Relaxed structures from a DFT study of the (43-74) twin boundary in WC-type TaN

They can include metastable forms and reference structures, such as a clean host or a free molecule. Learned potentials proposed many of the starting structures, and made any amorphous part.

One form of the boundary (68 N and 68 Ta atoms), relaxed in r2SCAN:
136
Lattice="4.1164 0 0 1.8752 14.4689 0 0 0 25.8811" pbc="T T T"
Ta 4.545 10.18 0.054
N 1.592 0.301 0.3
Ta 3.583 6.225 0.413
N 2.482 10.779 0.662
Ta 2.61 2.248 0.776
N 1.524 6.82 1.018
Ta 3.504 12.687 1.159
N 0.556 2.849 1.376
Ta 2.524 8.724 1.506
N 5.564 13.295 1.765
Ta 1.57 4.779 1.868
N 4.567 9.315 2.113
Ta 0.584 0.784 2.211
N 3.625 5.376 2.474
Ta 1.484 11.221 2.628
N 2.662 1.386 2.791
Ta 4.629 7.274 2.96
N 3.582 11.815 3.126
Ta 3.666 3.341 3.304
N 2.589 7.86 3.539
Ta 4.529 13.758 3.698
N 1.617 3.962 3.909
Ta 3.534 9.758 4.083
N 0.655 0.09 4.191
Ta 2.637 5.848 4.472
N 1.49 10.104 4.527
Ta 1.662 1.928 4.67
N 4.726 6.386 4.976
N 3.734 2.521 5.34
Ta 1.217 8.249 5.64
N 4.671 13.335 5.648
Ta 0.568 4.342 5.913
Ta 1.557 11.563 5.869
Ta 3.909 0.469 6.112
N 3.572 11.041 6.309
N 2.719 4.885 6.362
Ta 3.571 12.94 7.317
Ta 2.489 2.533 7.382
N 4.601 8.196 7.486
Ta 3.47 6.286 7.779
N 5.568 12.251 7.959
N 0.496 1.873 8.179
Ta 4.47 10.277 8.225
N 1.507 5.858 8.635
Ta 5.533 14.333 8.759
Ta 4.612 3.871 8.99
N 2.448 9.795 8.968
Ta 1.445 7.847 9.326
N 3.472 13.767 9.324
N 2.543 3.293 9.575
Ta 2.414 11.775 9.779
N 3.499 7.252 9.961
Ta 1.531 1.384 10.078
Ta 2.5 5.351 10.431
N 4.468 11.207 10.352
N 3.588 0.792 10.742
Ta 3.457 9.292 10.813
N 4.564 4.743 11.057
Ta 4.442 13.291 11.214
N 1.404 8.698 11.423
Ta 3.543 2.827 11.547
N 2.384 12.693 11.807
Ta 4.512 6.792 11.899
N 1.486 2.232 12.154
Ta 5.474 10.75 12.28
N 2.457 6.199 12.509
Ta 0.474 0.306 12.642
N 3.42 10.16 12.882
Ta 1.446 4.289 12.994
N 4.399 14.168 13.241
Ta 2.409 8.244 13.353
N 3.51 3.689 13.603
Ta 3.382 12.221 13.717
N 4.468 7.649 13.959
Ta 2.488 1.782 14.099
N 5.436 11.62 14.317
Ta 3.467 5.745 14.447
N 0.427 1.174 14.706
Ta 4.422 9.69 14.808
N 1.424 5.154 15.054
Ta 5.408 13.685 15.151
N 2.367 9.093 15.415
Ta 4.508 3.248 15.568
N 3.329 13.083 15.732
Ta 1.362 7.195 15.9
N 2.409 2.654 16.067
Ta 2.326 11.128 16.245
N 3.403 6.609 16.48
Ta 1.462 0.711 16.639
N 4.375 10.507 16.85
Ta 2.457 4.711 17.024
N 5.337 14.379 17.131
Ta 3.355 8.621 17.412
N 4.502 4.364 17.468
Ta 4.33 12.541 17.61
N 1.266 8.083 17.917
N 2.258 11.947 18.281
N 1.32 1.134 18.588
Ta 4.775 6.22 18.581
Ta 4.434 2.906 18.809
Ta 5.424 10.127 18.853
Ta 2.082 14 19.053
N 2.42 3.428 19.25
N 3.273 9.584 19.302
Ta 2.421 1.529 20.257
Ta 3.503 11.936 20.323
N 1.391 6.273 20.427
Ta 2.521 8.183 20.72
N 0.423 2.218 20.9
N 5.495 12.596 21.119
Ta 1.521 4.192 21.166
N 4.484 8.611 21.576
Ta 0.458 0.136 21.7
N 3.544 4.673 21.909
Ta 1.38 10.598 21.931
N 2.519 0.702 22.265
Ta 4.547 6.622 22.267
N 3.449 11.176 22.516
Ta 3.578 2.694 22.719
N 2.492 7.217 22.902
Ta 4.46 13.085 23.018
N 1.524 3.261 23.292
Ta 3.491 9.118 23.371
N 2.404 13.677 23.682
Ta 2.534 5.177 23.753
N 1.428 9.726 23.998
Ta 1.55 1.178 24.155
N 4.588 5.771 24.364
Ta 2.448 11.642 24.487
N 3.608 1.776 24.748
Ta 1.48 7.677 24.84
N 4.505 12.237 25.095
Ta 0.517 3.719 25.221
N 3.535 8.269 25.45
Ta 5.518 14.163 25.583
N 2.572 4.309 25.822

One form of the boundary (68 N and 68 Ta atoms), relaxed in r2SCAN:
136
Lattice="4.1164 0 0 1.8752 14.4689 0 0 0 25.6502" pbc="T T T"
Ta 4.143 9.431 0.063
Ta 3.168 5.44 0.419
N 3.038 13.995 0.358
N 2.083 10.028 0.67
Ta 2.175 1.446 0.832
N 1.111 6.037 1.016
Ta 3.083 11.948 1.194
N 4.245 2.045 1.422
Ta 2.12 7.963 1.485
N 5.137 12.544 1.802
Ta 1.149 3.977 1.87
N 4.176 8.564 2.086
Ta 2.031 14.435 2.318
N 3.216 4.584 2.463
Ta 5.171 10.48 2.602
N 2.211 0.583 2.926
Ta 4.229 6.503 2.928
Ta 3.25 2.54 3.346
N 3.098 11.078 3.254
N 2.149 7.103 3.525
Ta 4.112 12.988 3.832
N 1.204 3.144 3.917
Ta 3.151 9.004 3.997
N 2.095 13.575 4.317
Ta 2.231 5.079 4.374
N 5.243 9.6 4.517
Ta 1.17 1.046 4.848
N 4.311 5.677 4.949
Ta 1.993 11.492 5.183
N 3.366 1.851 5.296
Ta 1.108 7.6 5.471
Ta 4.402 3.679 5.873
N 3.183 7.927 5.935
N 4.155 11.861 6.003
N 2.358 4.272 6.377
Ta 3.139 9.671 6.87
Ta 3.06 6.082 7.028
Ta 2.424 2.184 7.12
Ta 4 13.649 7.105
N 5.254 9.139 7.37
N 1.945 13.148 7.764
N 0.64 2.657 7.989
Ta 5.09 11.182 8.133
N 1.92 6.509 8.541
Ta 4.057 0.619 8.602
N 2.986 10.574 8.801
Ta 0.825 4.589 8.886
N 2.038 0.03 9.2
Ta 1.831 8.555 9.27
N 2.94 4.072 9.592
Ta 2.902 12.612 9.656
Ta 1.919 2.12 10.021
N 3.915 8.079 9.96
Ta 2.892 6.108 10.342
N 4.952 12.017 10.251
N 3.989 1.519 10.629
Ta 3.902 10.085 10.72
N 0.827 5.496 10.934
Ta 4.875 14.071 11.123
N 1.827 9.496 11.313
Ta 3.935 3.587 11.445
N 2.822 13.473 11.719
Ta 4.912 7.569 11.797
N 1.891 2.985 12.079
Ta 1.799 11.555 12.183
N 2.863 6.967 12.406
Ta 0.894 1.066 12.572
N 3.85 10.96 12.775
Ta 1.849 5.038 12.888
N 2.953 0.474 13.183
Ta 2.824 9.029 13.244
N 3.908 4.441 13.495
Ta 3.817 13.023 13.657
N 4.881 8.432 13.841
Ta 2.909 2.521 14.019
N 1.747 12.424 14.247
Ta 3.871 6.506 14.311
N 0.855 1.924 14.627
Ta 4.843 10.492 14.695
N 1.816 5.904 14.911
Ta 3.96 0.034 15.143
N 2.776 9.885 15.288
Ta 0.821 3.989 15.427
Ta 1.763 7.966 15.753
N 3.78 13.886 15.751
N 2.893 3.391 16.079
Ta 2.742 11.929 16.171
N 3.842 7.366 16.35
Ta 1.88 1.481 16.657
N 4.788 11.325 16.742
Ta 2.841 5.465 16.822
N 3.897 0.894 17.142
Ta 3.761 9.389 17.199
N 0.748 4.869 17.342
Ta 4.821 13.422 17.673
N 1.681 8.792 17.774
Ta 3.998 2.977 18.008
N 2.625 12.618 18.121
Ta 4.884 6.869 18.296
Ta 1.589 10.79 18.698
N 1.836 2.608 18.828
N 2.809 6.542 18.76
N 3.634 10.197 19.203
Ta 2.853 4.798 19.695
Ta 1.991 0.82 19.93
Ta 2.931 8.387 19.853
Ta 3.567 12.285 19.946
N 0.737 5.33 20.195
N 4.047 1.321 20.589
N 5.352 11.812 20.814
Ta 0.902 3.287 20.958
N 4.071 7.96 21.366
Ta 1.935 13.85 21.428
N 3.006 3.895 21.626
Ta 5.167 9.88 21.711
N 3.954 14.439 22.025
Ta 4.16 5.914 22.095
N 3.052 10.397 22.417
Ta 3.09 1.857 22.481
N 2.077 6.39 22.785
Ta 4.073 12.349 22.846
N 1.04 2.452 23.076
Ta 3.099 8.361 23.167
Ta 2.09 4.384 23.545
N 2.003 12.95 23.454
N 5.165 8.973 23.759
Ta 1.116 0.397 23.948
N 4.165 4.973 24.138
Ta 2.057 10.882 24.27
N 3.169 0.995 24.544
Ta 1.08 6.9 24.622
N 4.1 11.484 24.904
Ta 4.192 2.914 25.008
N 3.128 7.502 25.231
Ta 5.098 13.403 25.397
N 2.142 3.509 25.6

One form of the boundary (66 N and 66 Ta atoms), relaxed in r2SCAN:
132
Lattice="4.1164 0 0 1.8752 14.4689 0 0 0 25.1032" pbc="T T T"
Ta 4.493 9.879 0.033
N 1.526 0.012 0.324
Ta 3.524 5.899 0.409
N 2.439 10.483 0.634
Ta 2.532 1.916 0.807
N 1.467 6.504 1.01
Ta 3.443 12.408 1.125
N 0.479 2.508 1.404
Ta 2.482 8.424 1.479
N 5.499 13.009 1.758
Ta 1.494 4.45 1.872
N 4.528 9.029 2.076
Ta 0.513 0.442 2.304
N 3.558 5.059 2.471
Ta 1.439 10.945 2.543
N 2.571 1.034 2.91
Ta 4.571 6.998 2.928
N 3.529 11.548 3.056
Ta 3.575 2.994 3.328
N 2.55 7.614 3.519
Ta 4.448 13.397 3.688
N 1.538 3.613 3.902
Ta 3.535 9.544 4.01
Ta 2.562 5.585 4.42
N 1.522 9.965 4.483
N 2.589 13.929 4.484
Ta 1.494 1.494 4.869
N 4.625 6.189 5.02
N 3.655 2.29 5.3
Ta 1.651 11.765 5.427
Ta 1.339 8.099 5.476
Ta 4.633 4.13 5.784
N 3.771 11.247 5.988
N 2.677 4.678 6.291
Ta 3.617 13.336 6.71
Ta 2.617 2.596 7.186
N 4.624 8.528 7.177
Ta 3.492 6.47 7.364
N 5.649 12.724 7.358
Ta 4.495 10.612 7.857
N 0.577 2.188 7.972
N 1.565 6.146 8.245
Ta 3.732 0.232 8.269
N 2.489 10.141 8.564
Ta 0.558 4.149 8.691
N 3.547 14.079 8.847
Ta 1.494 8.151 8.95
N 2.596 3.574 9.244
Ta 2.477 12.151 9.315
N 3.548 7.561 9.576
Ta 1.602 1.644 9.743
N 4.53 11.551 9.913
Ta 2.557 5.66 10.057
N 3.657 1.035 10.344
Ta 3.507 9.629 10.416
N 4.616 5.056 10.688
Ta 4.506 13.593 10.796
N 1.458 9.031 11.03
Ta 3.602 3.114 11.169
N 2.449 13 11.401
Ta 4.564 7.116 11.506
N 1.545 2.516 11.773
Ta 5.54 11.087 11.882
N 2.508 6.518 12.115
Ta 0.533 0.584 12.264
N 3.483 10.498 12.489
Ta 1.499 4.59 12.585
N 4.466 14.457 12.876
Ta 2.468 8.57 12.96
N 3.553 3.985 13.185
Ta 3.46 12.553 13.358
N 4.524 7.965 13.562
Ta 2.549 2.06 13.676
Ta 3.51 6.045 14.031
N 5.513 11.961 13.955
N 0.492 1.46 14.31
Ta 4.498 10.019 14.423
N 1.464 5.44 14.628
Ta 5.479 14.027 14.855
N 2.434 9.41 15.023
Ta 4.553 3.524 15.094
Ta 1.42 7.471 15.48
N 3.421 13.434 15.462
N 2.463 2.921 15.608
Ta 2.417 11.475 15.88
N 3.441 6.855 16.071
Ta 1.544 1.071 16.239
N 4.453 10.856 16.454
Ta 2.457 4.925 16.562
N 3.402 0.54 17.035
N 4.47 4.504 17.035
Ta 3.429 8.884 16.971
Ta 4.498 12.974 17.421
N 1.367 8.28 17.571
N 2.337 12.179 17.851
Ta 4.34 2.704 17.979
Ta 4.653 6.37 18.028
Ta 1.359 10.339 18.335
N 2.221 3.222 18.54
N 3.315 9.791 18.842
Ta 2.375 1.133 19.262
N 1.367 5.941 19.729
Ta 3.375 11.872 19.738
N 0.342 1.745 19.91
Ta 2.5 7.998 19.915
Ta 1.496 3.857 20.409
N 5.415 12.28 20.524
N 4.427 8.323 20.796
Ta 2.26 14.237 20.821
N 3.502 4.328 21.116
Ta 5.434 10.32 21.242
N 2.445 0.39 21.398
Ta 4.498 6.318 21.502
N 3.396 10.895 21.796
Ta 3.515 2.318 21.866
N 2.443 6.908 22.128
Ta 4.39 12.825 22.294
N 1.462 2.918 22.465
Ta 3.434 8.809 22.609
N 2.334 13.434 22.896
Ta 2.485 4.84 22.968
N 1.375 9.413 23.24
Ta 1.485 0.876 23.348
N 4.534 5.438 23.581
Ta 2.389 11.355 23.72
N 3.543 1.469 23.953
Ta 1.427 7.353 24.058
N 4.447 11.953 24.325
Ta 0.451 3.381 24.434
N 3.483 7.95 24.667
Ta 5.459 13.885 24.816
N 2.508 3.971 25.041

The cleaved cell (68 N and 68 Ta atoms, net moment 0.7 μB), relaxed in r2SCAN:
136
Lattice="4.1164 0 0 1.8752 14.4689 0 0 0 38.6502" pbc="T T F"
N 3.849 11.526 6.733
Ta 2.898 9.67 7.134
Ta 3.821 13.363 7.395
N 3.896 5.051 7.463
N 5.019 9.106 7.663
Ta 3.002 3.204 7.833
Ta 3.911 7.003 8.086
N 1.809 13.157 8.059
N 0.936 2.653 8.43
Ta 4.948 11.125 8.492
Ta 4.011 0.684 8.813
N 1.908 6.59 8.8
N 2.89 10.503 9.11
Ta 0.881 4.655 9.193
N 1.984 0.065 9.418
Ta 1.847 8.591 9.564
N 2.946 4.011 9.823
Ta 2.829 12.624 9.945
N 3.912 8 10.156
Ta 1.924 2.11 10.293
N 4.896 12 10.552
Ta 2.894 6.094 10.657
N 3.982 1.505 10.898
Ta 3.876 10.068 11.024
N 0.849 5.487 11.266
Ta 4.846 14.067 11.387
N 1.814 9.479 11.616
Ta 3.948 3.558 11.757
N 2.791 13.473 11.996
Ta 4.916 7.548 12.094
N 1.89 2.964 12.357
Ta 1.776 11.548 12.472
N 2.859 6.956 12.693
Ta 0.876 1.052 12.854
N 3.832 10.953 13.067
Ta 1.854 5.022 13.18
N 2.935 0.457 13.46
Ta 2.82 9.017 13.533
N 3.91 4.423 13.79
Ta 3.801 13.014 13.938
N 4.877 8.418 14.128
Ta 2.904 2.502 14.308
N 1.731 12.412 14.529
Ta 3.873 6.491 14.604
N 0.848 1.907 14.915
Ta 4.834 10.48 14.985
N 1.815 5.891 15.203
Ta 3.948 0.018 15.429
N 2.771 9.874 15.575
Ta 0.816 3.972 15.721
Ta 1.762 7.953 16.042
N 3.77 13.871 16.034
N 2.888 3.373 16.369
Ta 2.733 11.916 16.457
N 3.841 7.352 16.635
Ta 1.872 1.465 16.943
N 4.779 11.312 17.028
Ta 2.841 5.45 17.11
N 3.889 0.877 17.428
Ta 3.757 9.377 17.49
N 0.743 4.85 17.639
Ta 4.813 13.406 17.958
N 1.683 8.781 18.059
Ta 3.991 2.958 18.301
N 2.617 12.603 18.405
Ta 4.896 6.862 18.585
N 2.821 6.522 19.036
Ta 1.58 10.775 18.991
N 1.831 2.592 19.115
N 3.623 10.185 19.493
Ta 2.862 4.791 19.989
Ta 2.911 8.361 20.13
Ta 1.979 0.806 20.214
Ta 3.557 12.272 20.227
N 0.741 5.32 20.498
N 4.035 1.311 20.871
N 5.332 11.793 21.109
Ta 0.897 3.279 21.248
N 4.033 7.937 21.675
Ta 1.918 13.835 21.707
N 2.997 3.887 21.922
Ta 5.136 9.855 22.001
N 3.937 14.425 22.304
Ta 4.147 5.907 22.399
N 3.023 10.369 22.712
Ta 3.076 1.847 22.762
N 2.057 6.378 23.099
Ta 4.052 12.326 23.123
N 1.025 2.441 23.362
Ta 3.071 8.339 23.473
N 1.983 12.93 23.729
Ta 2.075 4.374 23.843
N 5.138 8.949 24.066
Ta 1.099 0.383 24.219
N 4.147 4.962 24.444
Ta 2.033 10.856 24.557
N 3.152 0.982 24.818
Ta 1.061 6.882 24.941
N 4.078 11.455 25.183
Ta 4.173 2.906 25.291
N 3.108 7.482 25.555
Ta 5.078 13.383 25.659
N 2.119 3.496 25.893
Ta 4.123 9.401 26.023
N 3.02 13.98 26.27
Ta 3.147 5.424 26.389
N 2.062 9.997 26.621
Ta 2.153 1.439 26.745
N 1.091 6.018 26.995
Ta 3.061 11.915 27.097
N 4.218 2.037 27.344
Ta 2.105 7.945 27.476
N 5.116 12.521 27.694
Ta 1.117 3.955 27.818
N 4.16 8.546 28.077
Ta 2.024 14.432 28.206
N 3.182 4.555 28.421
Ta 5.163 10.448 28.545
N 2.194 0.58 28.817
Ta 4.214 6.485 28.925
N 3.084 11.076 29.182
Ta 3.216 2.485 29.266
N 2.147 7.096 29.525
Ta 4.119 12.978 29.643
N 1.144 3.1 29.896
Ta 3.153 8.997 30.076
N 2.121 13.55 30.18
Ta 2.205 5.017 30.36
N 5.268 9.6 30.554
Ta 1.175 1.021 30.731
N 4.34 5.601 30.9
Ta 1.939 11.536 30.963
N 3.34 1.722 31.283
Ta 5.085 7.56 31.455
Ta 4.121 3.541 31.674
N 3.235 8.065 31.917

The cleaved cell (68 N and 68 Ta atoms, net moment 1.7 μB), relaxed in r2SCAN:
136
Lattice="4.1164 0 0 1.8752 14.4689 0 0 0 38.6502" pbc="T T F"
Ta 2.894 9.563 6.969
N 3.88 5.05 7.287
Ta 3.864 13.559 7.322
N 4.983 9.141 7.429
Ta 3.01 3.187 7.64
Ta 3.893 7.002 7.91
N 1.837 13.13 7.876
N 0.954 2.648 8.234
Ta 4.941 11.158 8.271
Ta 4.035 0.671 8.627
N 1.893 6.592 8.61
N 2.901 10.519 8.873
Ta 0.88 4.651 9.001
N 1.995 0.041 9.225
Ta 1.832 8.596 9.365
N 2.949 4.007 9.634
Ta 2.822 12.607 9.748
N 3.902 7.994 9.958
Ta 1.931 2.113 10.101
N 4.887 11.991 10.349
Ta 2.888 6.087 10.468
N 3.989 1.502 10.717
Ta 3.865 10.069 10.816
N 0.845 5.483 11.075
Ta 4.848 14.061 11.202
N 1.809 9.474 11.41
Ta 3.951 3.554 11.566
N 2.793 13.464 11.8
Ta 4.91 7.545 11.897
N 1.893 2.961 12.165
Ta 1.772 11.54 12.273
N 2.854 6.953 12.497
Ta 0.879 1.047 12.661
N 3.826 10.945 12.866
Ta 1.853 5.018 12.988
N 2.936 0.452 13.268
Ta 2.816 9.013 13.333
N 3.91 4.418 13.597
Ta 3.8 13.007 13.744
N 4.874 8.415 13.93
Ta 2.905 2.497 14.116
N 1.73 12.405 14.332
Ta 3.871 6.487 14.41
N 0.849 1.902 14.721
Ta 4.832 10.474 14.788
N 1.814 5.887 15.008
Ta 3.948 0.012 15.235
N 2.768 9.868 15.377
Ta 0.816 3.968 15.527
Ta 1.761 7.949 15.845
N 3.769 13.865 15.838
N 2.887 3.369 16.174
Ta 2.731 11.91 16.261
N 3.839 7.348 16.439
Ta 1.871 1.459 16.75
N 4.778 11.305 16.831
Ta 2.84 5.445 16.916
N 3.889 0.871 17.233
Ta 3.755 9.372 17.293
N 0.744 4.846 17.443
Ta 4.811 13.4 17.764
N 1.682 8.775 17.862
Ta 3.99 2.954 18.105
N 2.615 12.597 18.21
Ta 4.894 6.857 18.391
N 2.819 6.516 18.841
Ta 1.579 10.769 18.795
N 1.829 2.586 18.92
N 3.622 10.179 19.295
Ta 2.857 4.783 19.793
Ta 2.911 8.356 19.936
Ta 1.976 0.799 20.018
Ta 3.557 12.263 20.033
N 0.736 5.313 20.301
N 4.032 1.303 20.675
N 5.332 11.784 20.913
Ta 0.892 3.27 21.052
N 4.033 7.932 21.48
Ta 1.916 13.827 21.512
N 2.993 3.879 21.724
Ta 5.137 9.849 21.809
N 3.935 14.416 22.107
Ta 4.145 5.899 22.202
N 3.026 10.362 22.518
Ta 3.072 1.838 22.565
N 2.056 6.371 22.901
Ta 4.052 12.318 22.929
N 1.02 2.433 23.165
Ta 3.073 8.333 23.279
N 1.983 12.923 23.535
Ta 2.071 4.366 23.645
N 5.141 8.943 23.87
Ta 1.094 0.375 24.024
N 4.143 4.954 24.245
Ta 2.037 10.851 24.366
N 3.146 0.974 24.621
Ta 1.06 6.876 24.743
N 4.082 11.451 24.991
Ta 4.166 2.897 25.093
N 3.11 7.475 25.355
Ta 5.077 13.376 25.466
N 2.112 3.487 25.695
Ta 4.13 9.396 25.83
N 3.016 13.974 26.076
Ta 3.142 5.417 26.189
N 2.07 9.99 26.428
Ta 2.143 1.43 26.549
N 1.088 6.01 26.793
Ta 3.067 11.913 26.911
N 4.207 2.029 27.148
Ta 2.107 7.94 27.273
N 5.119 12.517 27.508
Ta 1.108 3.947 27.617
N 4.172 8.544 27.878
Ta 2.009 14.424 28.015
N 3.173 4.549 28.222
Ta 5.186 10.458 28.367
N 2.177 0.56 28.626
Ta 4.211 6.475 28.719
N 3.109 11.058 28.955
Ta 3.193 2.478 29.069
N 2.148 7.098 29.324
Ta 4.08 12.958 29.47
N 1.117 3.089 29.693
Ta 3.181 8.979 29.852
N 2.089 13.541 29.992
Ta 2.193 5.018 30.162
N 5.319 9.586 30.343
Ta 1.136 1.047 30.55
N 4.328 5.606 30.695
Ta 1.858 11.598 30.916
N 3.295 1.727 31.089
Ta 1.019 7.551 31.244
N 4.133 12.052 31.365
Ta 4.112 3.546 31.473
N 3.246 8.082 31.681
